Relaxed surfaces of KNaSr3Ir8Si8 (P4/nmm)

Miller indices refer to the conventional cell with roughly a = 4.1 Å, c = 45.9 Å. A slab's termination, or an adsorbate's site, needn't be the most stable one. Unless it was free, the lattice is the bulk crystal's, which may come from another functional.

A (001) slab (16 Ir, 2 K, 2 Na, 16 Si and 6 Sr atoms), relaxed in r2SCAN+rVV10:
42
Lattice="4.1148 0 0 0 4.1148 0 0 0 59.0937" pbc="T T F"
K 3.086 3.086 7.704
Si 1.029 1.029 9.425
Ir 3.086 1.029 10.626
Ir 1.029 3.086 10.626
Si 3.086 3.086 11.819
Sr 1.029 1.029 13.214
Si 3.086 3.086 14.589
Ir 3.086 1.029 15.802
Ir 1.029 3.086 15.802
Si 1.029 1.029 17.033
Sr 3.086 3.086 18.402
Si 1.029 1.029 19.771
Ir 3.086 1.029 21.001
Ir 1.029 3.086 21.001
Si 3.086 3.086 22.213
Sr 1.029 1.029 23.587
Si 3.086 3.086 24.977
Ir 3.086 1.029 26.182
Ir 1.029 3.086 26.182
Si 1.029 1.029 27.399
Na 3.086 3.086 28.54
Na 1.029 1.029 30.553
Si 3.086 3.086 31.695
Ir 3.086 1.029 32.912
Ir 1.029 3.086 32.912
Si 1.029 1.029 34.116
Sr 3.086 3.086 35.507
Si 1.029 1.029 36.881
Ir 3.086 1.029 38.092
Ir 1.029 3.086 38.092
Si 3.086 3.086 39.323
Sr 1.029 1.029 40.692
Si 3.086 3.086 42.061
Ir 3.086 1.029 43.292
Ir 1.029 3.086 43.292
Si 1.029 1.029 44.505
Sr 3.086 3.086 45.879
Si 1.029 1.029 47.275
Ir 3.086 1.029 48.467
Ir 1.029 3.086 48.467
Si 3.086 3.086 49.669
K 1.029 1.029 51.39

A (117) slab (64 Ir, 8 K, 8 Na, 64 Si and 24 Sr atoms), relaxed in r2SCAN+rVV10 with the first 65 atoms held:
168
Lattice="5.8192 0 0 2.9096 50.6338 0 0 0 26.9701" pbc="T T F"
Si 5.819 46.838 11.192
Ir 1.455 0.446 11.466
Ir 4.364 0.446 11.466
Si 2.91 26.074 11.603
Sr 5.819 33.249 11.577
Si 2.91 4.664 11.73
Sr 2.91 48.122 11.756
Ir 4.364 30.291 11.867
Ir 7.274 30.291 11.867
Ir 4.364 45.165 12.046
Ir 7.274 45.165 12.046
Si 5.819 12.817 12.135
Si 2.91 34.533 12.141
Si 2.91 20.136 12.172
Sr 5.819 27.327 12.154
K 2.91 41.978 12.234
Si 5.819 49.385 12.311
Ir 1.455 24.362 12.44
Ir 4.364 24.362 12.44
Na 2.91 13.862 12.594
Si 5.819 6.9 12.713
Sr 5.819 21.409 12.732
Si 2.91 28.579 12.704
Si 5.819 43.469 12.889
Ir 1.455 11.118 12.977
Ir 4.364 11.118 12.977
Ir 1.455 18.449 13.02
Ir 4.364 18.449 13.02
Si 5.819 36.732 13.108
Si 5.819 0.988 13.294
Sr 2.91 8.158 13.266
Si 2.91 22.667 13.284
Na 5.819 15.705 13.403
Ir 1.455 5.205 13.557
Ir 4.364 5.205 13.557
Si 5.819 30.816 13.686
Sr 2.91 2.24 13.844
Si 5.819 9.431 13.825
K 2.91 38.223 13.763
Si 2.91 16.75 13.862
Si 2.91 45.668 13.856
Ir 4.364 35.036 13.952
Ir 7.274 35.036 13.952
Ir 4.364 49.909 14.13
Ir 7.274 49.909 14.13
Sr 2.91 32.079 14.241
Si 5.819 24.903 14.267
Si 5.819 3.493 14.394
Sr 5.819 46.952 14.42
Ir 4.364 29.121 14.531
Ir 7.274 29.121 14.531
Ir 4.364 43.994 14.709
Ir 7.274 43.994 14.709
Si 2.91 11.647 14.798
Si 5.819 18.966 14.836
Sr 2.91 26.156 14.817
Si 5.819 33.362 14.805
K 5.819 40.807 14.898
Si 2.91 48.214 14.975
Ir 1.455 23.192 15.104
Ir 4.364 23.192 15.104
Na 5.819 12.692 15.258
Si 2.91 5.729 15.377
Sr 2.91 20.239 15.395
Si 5.819 27.409 15.367
K 2.91 38.452 5.891
Si 5.819 38.668 7.592
Si 5.819 3.41 8.173
Sr 2.91 4.73 8.309
Sr 2.91 34.489 8.431
Si 5.819 33.197 8.478
Si 2.91 48.174 8.61
Ir 4.355 37.271 8.655
Ir 7.284 37.271 8.655
Sr 5.819 49.491 8.7
K 5.819 43.679 8.782
Ir 1.45 1.779 8.935
Ir 4.369 1.779 8.935
Si 5.819 27.22 8.981
Si 5.819 5.711 9.137
Sr 2.91 28.617 9.118
Na 5.819 14.624 9.18
Ir 4.365 31.62 9.346
Ir 7.273 31.62 9.346
Si 5.819 35.622 9.419
Si 2.91 13.773 9.505
Ir 4.344 46.581 9.465
Ir 7.294 46.581 9.465
Si 5.819 0.013 9.578
Si 5.819 21.402 9.598
Sr 2.91 22.718 9.643
Ir 4.367 25.667 9.873
Ir 7.271 25.667 9.873
Si 5.819 29.863 10
Sr 5.819 9.42 10.094
Si 2.91 8.093 10.194
Si 2.91 44.864 10.173
Ir 1.44 12.27 10.408
Ir 4.379 12.27 10.408
Na 2.91 17.011 10.433
Ir 1.449 19.814 10.442
Ir 4.37 19.814 10.442
Si 2.91 37.853 10.381
Si 5.819 23.912 10.563
Si 2.91 2.189 10.665
K 5.819 39.435 10.784
Ir 1.456 6.387 10.881
Ir 4.363 6.387 10.881
Si 2.91 10.574 11.118
Si 5.819 18.1 11.135
Si 2.91 32.061 11.086
Sr 5.819 3.383 11.251
Ir 4.373 36.155 11.279
Ir 7.266 36.155 11.279
Si 2.91 42.272 15.571
Ir 1.453 9.944 15.652
Ir 4.366 9.944 15.652
Ir 1.467 17.337 15.684
Ir 4.352 17.337 15.684
Si 2.91 35.346 15.824
Sr 5.819 6.981 15.888
Si 5.819 21.416 15.884
Si 5.819 50.322 16.003
Na 2.91 14.535 16.101
Ir 1.457 4.042 16.197
Ir 4.362 4.042 16.197
Si 2.91 8.171 16.409
Si 2.91 29.556 16.411
Si 5.819 15.605 16.497
Ir 4.352 33.637 16.536
Ir 7.287 33.637 16.536
Si 5.819 44.505 16.57
Ir 4.389 48.561 16.683
Ir 7.249 48.561 16.683
Sr 5.819 0.848 17.032
Si 2.91 23.59 16.976
Si 2.91 2.339 17.077
Ir 4.36 27.802 17.099
Ir 7.278 27.802 17.099
K 5.819 36.624 17.144
Sr 5.819 30.743 17.324
Ir 4.357 42.83 17.294
Ir 7.282 42.83 17.294
Si 2.91 32.05 17.39
Si 5.819 10.291 17.524
Sr 2.91 45.663 17.502
Si 5.819 46.953 17.53
Si 2.91 17.824 17.568
Ir 1.454 21.831 17.628
Ir 4.365 21.831 17.628
Sr 5.819 24.847 17.853
Si 5.819 4.602 18.04
Si 2.91 26.247 17.991
Ir 1.469 8.571 18.165
Ir 4.35 8.571 18.165
Na 2.91 11.402 18.193
Ir 1.442 16.117 18.233
Ir 4.377 16.117 18.233
Si 5.819 41.346 18.226
Si 2.91 20.253 18.497
Sr 5.819 18.923 18.63
Ir 1.464 2.964 18.76
Ir 4.356 2.964 18.76
Sr 2.91 5.678 18.965
Si 5.819 7.005 19.012
Si 2.91 14.618 19.148
Na 5.819 13.819 19.555
K 2.91 41.688 20.04

A (117) slab (64 Ir, 8 K, 8 Na, 64 Si and 24 Sr atoms), relaxed in r2SCAN+rVV10 with the first 74 atoms held:
168
Lattice="5.8192 0 0 2.9096 50.6338 0 0 0 28.0822" pbc="T T F"
Si 2.91 4.664 11.73
Sr 2.91 48.122 11.756
Ir 4.364 30.291 11.867
Ir 7.274 30.291 11.867
Ir 4.364 45.165 12.046
Ir 7.274 45.165 12.046
Si 5.819 12.817 12.135
Si 2.91 34.533 12.141
Si 2.91 20.136 12.172
Sr 5.819 27.327 12.154
K 2.91 41.978 12.234
Si 5.819 49.385 12.311
Ir 1.455 24.362 12.44
Ir 4.364 24.362 12.44
Na 2.91 13.862 12.594
Si 5.819 6.9 12.713
Sr 5.819 21.409 12.732
Si 2.91 28.579 12.704
Si 5.819 43.469 12.889
Ir 1.455 11.118 12.977
Ir 4.364 11.118 12.977
Ir 1.455 18.449 13.02
Ir 4.364 18.449 13.02
Si 5.819 36.732 13.108
Si 5.819 0.988 13.294
Sr 2.91 8.158 13.266
Si 2.91 22.667 13.284
Na 5.819 15.705 13.403
Ir 1.455 5.205 13.557
Ir 4.364 5.205 13.557
Si 5.819 30.816 13.686
Sr 2.91 2.24 13.844
Si 5.819 9.431 13.825
K 2.91 38.223 13.763
Si 2.91 16.75 13.862
Si 2.91 45.668 13.856
Ir 4.364 35.036 13.952
Ir 7.274 35.036 13.952
Ir 4.364 49.909 14.13
Ir 7.274 49.909 14.13
Sr 2.91 32.079 14.241
Si 5.819 24.903 14.267
Si 5.819 3.493 14.394
Sr 5.819 46.952 14.42
Ir 4.364 29.121 14.531
Ir 7.274 29.121 14.531
Ir 4.364 43.994 14.709
Ir 7.274 43.994 14.709
Si 2.91 11.647 14.798
Si 5.819 18.966 14.836
Sr 2.91 26.156 14.817
Si 5.819 33.362 14.805
K 5.819 40.807 14.898
Si 2.91 48.214 14.975
Ir 1.455 23.192 15.104
Ir 4.364 23.192 15.104
Na 5.819 12.692 15.258
Si 2.91 5.729 15.377
Sr 2.91 20.239 15.395
Si 5.819 27.409 15.367
Ir 1.455 9.948 15.641
Ir 4.364 9.948 15.641
Si 2.91 42.298 15.553
Ir 1.455 17.278 15.684
Ir 4.364 17.278 15.684
Si 2.91 35.562 15.772
Sr 5.819 6.987 15.929
Si 5.819 21.497 15.948
Si 5.819 50.451 15.957
Na 2.91 14.534 16.067
Ir 1.455 4.034 16.221
Ir 4.364 4.034 16.221
Si 2.91 29.645 16.35
K 5.819 37.052 16.427
K 2.91 38.443 5.869
Si 5.819 38.59 7.519
Sr 2.91 34.475 8.406
Si 5.819 33.205 8.501
Ir 4.354 37.238 8.636
Ir 7.284 37.238 8.636
K 5.819 44.451 8.881
Si 5.819 27.236 9.007
Na 5.819 14.618 9.148
Sr 2.91 28.634 9.116
Ir 4.366 31.626 9.354
Ir 7.272 31.626 9.354
Si 5.819 35.605 9.426
Si 2.91 13.778 9.493
Si 5.819 21.402 9.59
Sr 2.91 22.724 9.663
Ir 4.355 25.695 9.909
Ir 7.283 25.695 9.909
Si 5.819 29.864 10
Sr 5.819 9.422 10.128
Si 2.91 8.065 10.161
Si 2.91 44.696 10.323
Ir 1.442 12.282 10.409
Ir 4.378 12.282 10.409
Na 2.91 17.009 10.438
Ir 1.449 19.817 10.441
Ir 4.37 19.817 10.441
Si 2.91 37.839 10.36
Si 5.819 23.931 10.566
Si 2.91 2.066 10.689
K 5.819 39.456 10.702
Sr 5.819 3.467 10.801
Ir 1.478 6.464 11.016
Ir 4.342 6.464 11.016
Si 2.91 10.589 11.11
Si 5.819 18.104 11.135
Si 2.91 32.059 11.092
Ir 4.372 36.154 11.275
Ir 7.267 36.154 11.275
Si 5.819 46.841 11.264
Ir 1.456 0.516 11.579
Ir 4.363 0.516 11.579
Sr 5.819 33.258 11.625
Si 2.91 26.13 11.665
Si 2.91 8.16 16.403
Sr 5.819 1.048 16.493
Si 5.819 15.569 16.537
Ir 4.359 33.797 16.512
Ir 7.279 33.797 16.512
Si 5.819 44.51 16.522
Ir 4.369 48.75 16.789
Ir 7.269 48.75 16.789
Si 2.91 2.263 16.997
Si 2.91 23.61 16.984
Sr 2.91 45.792 17.037
Ir 4.363 27.88 17.086
Ir 7.276 27.88 17.086
Sr 5.819 30.847 17.305
Si 2.91 32.231 17.378
Ir 4.353 42.879 17.369
Ir 7.285 42.879 17.369
Si 5.819 10.232 17.512
Si 2.91 17.796 17.552
Si 5.819 46.983 17.559
Ir 1.469 21.858 17.662
Ir 4.35 21.858 17.662
Sr 5.819 24.904 17.845
Si 2.91 26.346 17.998
Si 5.819 4.449 18.096
Ir 1.468 8.527 18.172
Ir 4.351 8.527 18.172
Na 2.91 11.397 18.258
Ir 1.458 16.095 18.252
Ir 4.361 16.095 18.252
Si 5.819 41.226 18.295
Si 2.91 20.25 18.498
K 2.91 39.497 18.458
Sr 5.819 18.916 18.559
Si 2.91 49.178 18.654
Ir 1.46 2.686 18.75
Ir 4.359 2.686 18.75
Sr 2.91 5.632 19.031
Si 5.819 6.967 19.047
Si 2.91 14.584 19.164
Si 2.91 43.483 19.209
Ir 4.368 47.418 19.304
Ir 7.27 47.418 19.304
Sr 5.819 50.398 19.549
Si 5.819 1.14 19.649
Ir 4.374 41.882 19.96
Ir 7.264 41.882 19.96
Sr 5.819 44.545 20.199
Si 2.91 45.857 20.179
Na 5.819 14.571 20.299

A (101) slab (80 Ir, 10 K, 10 Na, 80 Si and 30 Sr atoms), relaxed in r2SCAN+rVV10 with the first 54 atoms held:
210
Lattice="4.1148 0 0 0 46.5391 0 0 0 37.5653" pbc="T T F"
Sr 1.029 28.204 16.235
Sr 3.086 5.817 16.314
Ir 1.029 8.398 16.543
Ir 3.086 30.78 16.464
Si 1.029 32.006 16.573
Si 3.086 9.625 16.652
Si 1.029 34.732 16.815
Si 3.086 12.35 16.894
Ir 3.086 35.958 16.924
Ir 1.029 13.576 17.002
Sr 3.086 16.152 17.231
Sr 1.029 38.539 17.153
Ir 3.086 41.12 17.382
Ir 1.029 18.736 17.461
Si 1.029 42.329 17.489
Si 3.086 19.948 17.568
Na 3.086 23.089 17.847
K 1.029 0.224 17.883
Ir 3.086 3.054 18.134
Ir 1.029 25.438 18.055
Si 1.029 4.239 18.239
Si 3.086 26.638 18.162
Si 3.086 29.391 18.406
Si 1.029 7.009 18.485
Ir 1.029 30.599 18.513
Ir 3.086 8.216 18.592
Sr 3.086 33.187 18.743
Sr 1.029 10.805 18.822
Ir 1.029 35.776 18.973
Ir 3.086 13.394 19.052
Si 3.086 36.983 19.08
Si 1.029 14.601 19.159
Si 3.086 39.754 19.326
Si 1.029 17.355 19.403
Ir 1.029 40.938 19.431
Ir 3.086 18.554 19.51
Na 1.029 20.903 19.718
K 3.086 43.769 19.683
Si 1.029 24.044 19.997
Si 3.086 1.664 20.076
Ir 3.086 25.256 20.105
Ir 1.029 2.872 20.183
Sr 1.029 27.841 20.334
Sr 3.086 5.453 20.412
Ir 1.029 8.034 20.642
Ir 3.086 30.417 20.563
Si 1.029 31.642 20.672
Si 3.086 9.261 20.75
Si 1.029 34.368 20.914
Si 3.086 11.986 20.992
Ir 3.086 35.594 21.022
Ir 1.029 13.212 21.101
Sr 3.086 15.788 21.33
Sr 1.029 38.175 21.252
Si 3.086 3.929 7.284
Sr 3.086 7.05 7.647
Ir 1.029 4.434 7.924
Si 3.086 10.397 8.284
Ir 1.029 9.36 8.536
Si 3.086 13.268 8.547
Sr 3.086 16.773 8.615
Si 3.086 19.959 8.862
Ir 1.029 14.247 8.978
K 1.029 1.49 9.107
Na 3.086 24.55 9.088
Ir 1.029 19.301 9.355
Si 3.086 27.586 9.826
Ir 3.086 4.195 9.853
Ir 1.029 26.511 10.006
Si 1.029 5.33 10.054
Si 3.086 30.293 10.066
Sr 3.086 33.927 10.232
Si 1.029 7.836 10.313
Ir 3.086 9.013 10.436
K 3.086 43.491 10.376
Sr 1.029 11.624 10.514
Ir 1.029 31.316 10.477
Si 3.086 37.513 10.7
Ir 3.086 14.209 10.91
Ir 1.029 36.439 10.933
Si 3.086 40.162 10.916
Si 1.029 15.397 11.012
Si 1.029 17.946 11.233
Na 1.029 21.536 11.233
Ir 3.086 19.117 11.283
Ir 1.029 41.174 11.285
Si 3.086 2.685 11.682
Si 1.029 24.925 11.711
Ir 1.029 3.816 11.922
Ir 3.086 26.093 11.898
Sr 1.029 28.682 12.061
Sr 3.086 6.3 12.222
Ir 3.086 31.237 12.412
Ir 1.029 8.85 12.481
Si 1.029 32.431 12.521
Si 3.086 10.056 12.563
Si 3.086 12.753 12.793
Si 1.029 34.998 12.756
Ir 1.029 13.955 12.932
Ir 3.086 36.194 12.858
Sr 1.029 38.756 12.97
Sr 3.086 16.522 13.162
Ir 3.086 41.292 13.232
Si 1.029 42.443 13.234
Ir 1.029 19.057 13.36
Si 3.086 20.239 13.373
K 1.029 0.663 13.456
Na 3.086 23.485 13.623
Ir 1.029 25.842 13.943
Ir 3.086 3.494 13.975
Si 1.029 4.669 14.131
Si 3.086 27.042 14.056
Si 3.086 29.775 14.299
Si 1.029 7.409 14.389
Ir 1.029 30.968 14.431
Ir 3.086 8.618 14.499
Sr 1.029 11.195 14.741
Sr 3.086 33.539 14.683
Ir 1.029 36.115 14.887
Ir 3.086 13.768 14.967
Si 3.086 37.315 14.973
Si 1.029 14.973 15.076
Si 3.086 40.06 15.237
Si 1.029 17.726 15.316
Ir 1.029 41.241 15.32
Ir 3.086 18.922 15.411
K 3.086 44.051 15.37
Na 1.029 21.264 15.557
Si 3.086 2.07 15.918
Si 1.029 24.434 15.877
Ir 3.086 25.636 15.993
Ir 1.029 3.258 16.052
Ir 3.086 40.735 21.513
Ir 1.029 18.357 21.572
Si 1.029 41.922 21.647
Si 3.086 19.558 21.688
Na 3.086 22.728 22.008
Ir 3.086 2.752 22.246
Ir 1.029 25.071 22.155
Si 3.086 26.266 22.249
K 1.029 46.481 22.196
Si 1.029 3.932 22.329
Si 3.086 29.019 22.489
Si 1.029 6.677 22.593
Ir 1.029 30.225 22.598
Ir 3.086 7.878 22.678
Sr 3.086 32.797 22.825
Sr 1.029 10.453 22.882
Ir 3.086 13.024 23.135
Ir 1.029 35.374 23.067
Si 3.086 36.584 23.177
Si 1.029 14.218 23.267
Si 3.086 39.324 23.434
Si 1.029 16.951 23.509
Ir 3.086 18.15 23.622
Ir 1.029 40.499 23.59
Na 1.029 20.508 23.942
K 3.086 43.33 24.109
Si 1.029 23.753 24.193
Ir 3.086 24.935 24.205
Si 3.086 1.55 24.331
Ir 1.029 2.7 24.333
Sr 1.029 27.471 24.404
Sr 3.086 5.237 24.596
Ir 3.086 30.038 24.633
Ir 1.029 7.798 24.707
Si 3.086 8.994 24.809
Si 1.029 31.24 24.772
Si 3.086 11.561 25.044
Si 1.029 33.937 25.003
Ir 3.086 35.142 25.084
Ir 1.029 12.756 25.153
Sr 1.029 37.692 25.343
Sr 3.086 15.31 25.505
Ir 3.086 40.176 25.643
Ir 1.029 17.9 25.668
Si 3.086 19.067 25.855
Si 1.029 41.307 25.883
Ir 3.086 2.819 26.28
Na 3.086 22.456 26.332
Ir 1.029 24.875 26.282
Si 3.086 26.046 26.332
Si 1.029 3.83 26.649
Ir 3.086 7.553 26.633
Si 3.086 28.595 26.554
Ir 1.029 29.784 26.656
Si 1.029 6.479 26.866
Ir 3.086 12.676 27.088
Sr 3.086 32.368 27.051
Ir 1.029 34.98 27.129
K 1.029 0.501 27.19
Sr 1.029 10.065 27.333
Si 3.086 36.157 27.253
Si 1.029 13.699 27.499
Si 3.086 38.662 27.512
Ir 3.086 17.481 27.559
Si 1.029 16.407 27.74
Ir 1.029 39.798 27.712
Ir 3.086 24.691 28.21
Na 1.029 19.442 28.477
K 3.086 42.503 28.459
Ir 3.086 29.746 28.587
Si 1.029 24.033 28.704
Sr 1.029 27.219 28.95
Si 1.029 30.725 29.018
Ir 3.086 34.632 29.029
Si 1.029 33.595 29.281
Ir 3.086 39.558 29.641
Sr 1.029 36.942 29.919
Si 1.029 40.063 30.282

A (101) slab (48 Ir, 6 K, 6 Na, 48 Si and 18 Sr atoms), relaxed in r2SCAN+rVV10 with the first 48 atoms held:
126
Lattice="4.1148 0 0 0 46.5391 0 0 0 27.693" pbc="T T F"
Ir 1.029 8.762 11.607
Si 1.029 32.37 11.637
Si 3.086 9.988 11.716
Si 1.029 35.095 11.879
Si 3.086 12.714 11.958
Ir 3.086 36.322 11.988
Ir 1.029 13.94 12.066
Sr 1.029 38.903 12.217
Sr 3.086 16.516 12.295
Ir 3.086 41.484 12.446
Ir 1.029 19.1 12.524
Si 3.086 20.312 12.632
Si 1.029 42.692 12.553
K 1.029 0.587 12.947
Na 3.086 23.453 12.911
Ir 1.029 25.802 13.119
Ir 3.086 3.418 13.198
Si 3.086 27.001 13.226
Si 1.029 4.602 13.303
Si 1.029 7.373 13.549
Si 3.086 29.755 13.47
Ir 1.029 30.962 13.577
Ir 3.086 8.58 13.656
Sr 3.086 33.551 13.807
Sr 1.029 11.169 13.886
Ir 1.029 36.14 14.037
Ir 3.086 13.758 14.116
Si 3.086 37.347 14.144
Si 1.029 14.965 14.223
Si 3.086 40.118 14.39
Si 1.029 17.719 14.467
Ir 1.029 41.302 14.495
Ir 3.086 18.918 14.574
K 3.086 44.133 14.746
Na 1.029 21.267 14.782
Si 3.086 2.027 15.14
Si 1.029 24.408 15.061
Ir 1.029 3.236 15.247
Ir 3.086 25.62 15.169
Sr 1.029 28.204 15.398
Sr 3.086 5.817 15.476
Ir 3.086 30.78 15.627
Ir 1.029 8.398 15.705
Si 1.029 32.006 15.735
Si 3.086 9.625 15.814
Si 1.029 34.732 15.977
Si 3.086 12.35 16.056
Ir 3.086 35.958 16.086
Si 3.086 13.738 7.535
Si 1.029 36.072 7.481
Sr 1.029 39.248 7.742
Sr 3.086 16.927 7.841
K 1.029 2.074 7.891
Si 1.029 42.417 7.997
Ir 1.029 14.291 8.135
Si 3.086 20.124 8.128
Ir 3.086 36.661 8.058
Na 3.086 24.45 8.257
Ir 3.086 41.754 8.485
Ir 1.029 19.44 8.588
Si 1.029 5.172 9.047
Si 3.086 27.5 8.995
Ir 1.029 26.424 9.181
Si 3.086 30.19 9.218
Ir 3.086 4.113 9.252
Si 1.029 7.809 9.278
Sr 3.086 33.794 9.322
Sr 1.029 11.424 9.398
Ir 1.029 31.207 9.622
Ir 3.086 8.835 9.691
Ir 1.029 36.568 9.983
Ir 3.086 14.192 10.058
Si 3.086 37.766 10.111
Si 1.029 15.388 10.19
Si 3.086 40.377 10.343
K 3.086 44.386 10.267
Si 1.029 18.006 10.413
Ir 1.029 41.554 10.414
Ir 3.086 19.192 10.501
Na 1.029 21.615 10.516
Si 1.029 24.872 10.912
Si 3.086 2.536 10.965
Ir 1.029 3.675 11.142
Ir 3.086 26.03 11.079
Sr 1.029 28.62 11.234
Sr 3.086 6.241 11.322
Ir 3.086 31.186 11.555
Ir 1.029 13.534 16.138
Sr 1.029 38.479 16.371
Sr 3.086 16.1 16.459
Ir 1.029 18.69 16.614
Ir 3.086 41.045 16.551
Si 1.029 42.184 16.728
Si 3.086 19.848 16.781
Na 3.086 23.105 17.177
Ir 1.029 25.528 17.192
Ir 3.086 3.166 17.279
Si 1.029 4.343 17.35
Si 3.086 26.714 17.28
K 1.029 0.334 17.426
Si 3.086 29.332 17.503
Si 1.029 6.954 17.582
Ir 1.029 30.528 17.635
Ir 3.086 8.151 17.71
Ir 1.029 35.885 18.002
Ir 3.086 13.513 18.071
Sr 3.086 33.296 18.295
Sr 1.029 10.926 18.371
Si 3.086 36.911 18.415
Ir 1.029 40.607 18.441
Si 1.029 14.53 18.475
Ir 3.086 18.296 18.512
Si 3.086 39.548 18.646
Si 1.029 17.22 18.698
Ir 3.086 25.28 19.105
Ir 1.029 2.966 19.208
Na 1.029 20.27 19.436
Ir 1.029 8.059 19.635
Si 1.029 24.596 19.565
Ir 3.086 30.429 19.558
Si 3.086 2.303 19.696
K 3.086 42.646 19.802
Sr 1.029 27.793 19.852
Sr 3.086 5.472 19.951
Si 3.086 8.648 20.212
Si 1.029 30.982 20.158
